Relaxed structures from a DFT study of the aqueous cleavage of the Si-Ge bond of SiH(GeH3)F-GeH3 (a cluster model of SiGe) by HF; 3 further explicit waters

They can include metastable forms and fragments. Learned potentials proposed many of the starting structures.

The reactants' complex (2 F, 2 Ge, 14 H, 3 O and 1 Si atoms, singlet), relaxed in B3LYP-D4 in a continuum of water:
22
pbc="F F F"
F 0.094 -2.963 -2.417
Si 0.433 -1.694 -1.392
Ge -1.537 -0.338 -1.49
Ge 0.876 -2.725 0.722
F -1.016 3.25 1.296
O 0.275 2.823 -0.706
O 1.178 0.427 0.108
O -0.153 0.849 2.436
H 1.625 -1.091 -2.032
H -2.714 -1.18 -2.031
H -1.348 0.869 -2.434
H -1.925 0.192 -0.098
H -0.111 -2.212 1.79
H 0.718 -4.259 0.625
H 2.308 -2.419 1.206
H -0.496 3.096 0.43
H 0.681 1.932 -0.515
H -0.306 2.681 -1.471
H 2.13 0.366 0.282
H 0.747 0.496 1
H -0.581 1.687 2.166
H -0.879 0.212 2.525

The products' complex (2 F, 2 Ge, 14 H, 3 O and 1 Si atoms, singlet), relaxed in B3LYP-D4 in a continuum of water:
22
pbc="F F F"
F -0.644 -1.566 2.159
Si -0.855 -1.581 0.499
Ge 1.437 -1.584 -0.164
Ge 0.814 1.696 2.699
F -1.653 -0.142 0.45
O -1.235 -1.636 -1.628
O -0.685 2.199 -0.876
O -0.492 0.497 -3.019
H -1.761 -2.74 0.437
H 2.37 -1.475 1.058
H 1.752 -2.903 -0.9
H 1.741 -0.42 -1.126
H 1.442 3.06 3.044
H 1.22 1.296 1.271
H -0.717 1.802 2.791
H -1.06 1.524 -0.283
H 0.435 0.398 -3.286
H -0.959 -0.843 -2.182
H 0.177 2.405 -0.482
H -0.483 1.184 -2.307
H -2.165 -1.808 -1.849
H 1.321 0.636 3.692

An intermediate (2 F, 2 Ge, 14 H, 3 O and 1 Si atoms, singlet), relaxed in B3LYP-D4 in a continuum of water:
22
pbc="F F F"
F -1.697 1.053 -2.847
Si -1.233 -0.196 -1.707
Ge 1.074 0.469 -1.773
Ge -2.714 0.706 -0.049
F -0.761 -1.584 -0.5
O 0.42 -1.103 1.647
O 2.923 -1.486 1.175
O 0.262 1.435 2.033
H -1.699 -1.281 -2.605
H 1.409 1.521 -0.684
H 1.458 1.127 -3.121
H 2.065 -0.702 -1.552
H -2.363 2.181 0.269
H -2.718 -0.051 1.3
H -4.179 0.724 -0.556
H -0.078 -1.316 0.781
H 1.413 -1.286 1.478
H 0.325 -0.097 1.815
H 3.046 -1.276 0.233
H 3.203 -2.411 1.267
H -0.646 1.73 2.216
H 0.489 1.843 1.18

An intermediate (2 F, 2 Ge, 14 H, 3 O and 1 Si atoms, singlet), relaxed in B3LYP-D4 in a continuum of water:
22
pbc="F F F"
F -1.66 -1.238 3.088
Si -1.68 -0.307 1.759
Ge -1.289 -1.598 -0.212
Ge 2.073 0.021 1.7
F -3.237 0.165 1.679
O 1.483 -0.591 -2.784
O -1.13 2.271 -1.061
O 1.314 1.359 -1.066
H -0.922 0.921 2.051
H -2.231 -2.817 -0.153
H -1.66 -0.739 -1.434
H 0.165 -2.071 -0.332
H 2.317 0.841 3.04
H 3.318 -0.957 1.844
H 0.992 -0.981 2.299
H 1.064 -0.388 -3.636
H 1.57 0.927 -0.112
H 0.991 -1.356 -2.44
H -1.414 2.673 -0.223
H -1.776 1.567 -1.236
H 1.354 0.606 -1.749
H 0.356 1.692 -1.022
